Relaxed structures: Fm-3m MgO(100) on Fm-3m LaP(100)

2 cells of MgO(100) on 1 of LaP(100), with [010] along [011]; the film is strained by +2.2% and +2.2% in the plane and −1.0% along its normal. The learned potential PET-MAD placed the film on the substrate, for up to three pairs of terminations. DFT then relaxed up to 6 Å on each side of the interface, with the rest of the substrate held and the rest of the film rigid, and the same atoms of each slab alone.

The interface (8 La, 18 Mg, 18 O and 8 P atoms), relaxed in r2SCAN+rVV10:
52
Lattice="4.2778 0 0 0 4.2778 0 0 0 53.76" pbc="T T F"
P 4.277 0.009 6.567
La 2.141 2.151 6.618
P 2.133 2.144 9.529
La 0.003 0.008 9.561
P 0 0 12.541
La 2.139 2.139 12.541
La 0 0 15.566
P 2.139 2.139 15.566
P 0 0 18.591
La 2.139 2.139 18.591
La 0 0 21.616
P 2.139 2.139 21.616
P 0.006 0.003 24.637
La 2.146 2.142 24.63
La 0.018 0.01 27.622
P 2.139 2.139 27.656
O 0.062 0.04 30.449
Mg 2.202 0.046 30.643
Mg 0.071 2.18 30.643
O 2.209 2.185 30.768
Mg 0.066 0.043 32.73
O 2.205 0.044 32.732
O 0.068 2.182 32.732
Mg 2.207 2.183 32.747
O 0.067 0.044 34.804
Mg 2.206 0.044 34.808
Mg 0.068 2.183 34.808
O 2.207 2.183 34.815
Mg 0.069 0.044 36.882
O 2.208 0.044 36.882
O 0.069 2.183 36.882
Mg 2.208 2.183 36.882
O 0.069 0.044 38.954
Mg 2.208 0.044 38.954
Mg 0.069 2.183 38.954
O 2.208 2.183 38.954
Mg 0.069 0.044 41.026
O 2.208 0.044 41.026
O 0.069 2.183 41.026
Mg 2.208 2.183 41.026
O 0.067 0.043 43.086
Mg 2.205 0.043 43.101
Mg 0.067 2.182 43.101
O 2.206 2.182 43.086
Mg 0.069 0.043 45.174
O 2.206 0.042 45.156
O 0.067 2.181 45.156
Mg 2.207 2.182 45.174
Mg 2.208 0.041 47.237
Mg 0.069 2.18 47.237
O 0.068 0.042 47.259
O 2.207 2.181 47.259

The strained slab of Fm-3m MgO(100) alone (18 Mg and 18 O atoms), relaxed in r2SCAN+rVV10:
36
Lattice="4.2778 0 0 0 4.2778 0 0 0 30.24" pbc="T T F"
O 0.077 0.051 6.799
Mg 2.216 0.05 6.843
Mg 0.078 2.189 6.843
O 2.216 2.189 6.799
Mg 0.077 0.051 8.895
O 2.216 0.051 8.902
O 0.078 2.189 8.902
Mg 2.216 2.189 8.895
O 0.078 0.051 10.973
Mg 2.216 0.051 10.974
Mg 0.078 2.189 10.974
O 2.216 2.189 10.973
Mg 0.078 0.051 13.048
O 2.217 0.051 13.048
O 0.078 2.19 13.048
Mg 2.217 2.19 13.048
O 0.078 0.051 15.12
Mg 2.217 0.051 15.12
Mg 0.078 2.19 15.12
O 2.217 2.19 15.12
Mg 0.078 0.051 17.192
O 2.217 0.051 17.192
O 0.078 2.19 17.192
Mg 2.217 2.19 17.192
O 0.076 0.049 19.252
Mg 2.214 0.049 19.267
Mg 0.075 2.188 19.267
O 2.215 2.188 19.252
Mg 0.077 0.049 21.34
O 2.215 0.048 21.322
O 0.076 2.187 21.322
Mg 2.216 2.188 21.34
O 0.077 0.048 23.425
Mg 2.216 0.048 23.403
Mg 0.078 2.187 23.403
O 2.216 2.187 23.425
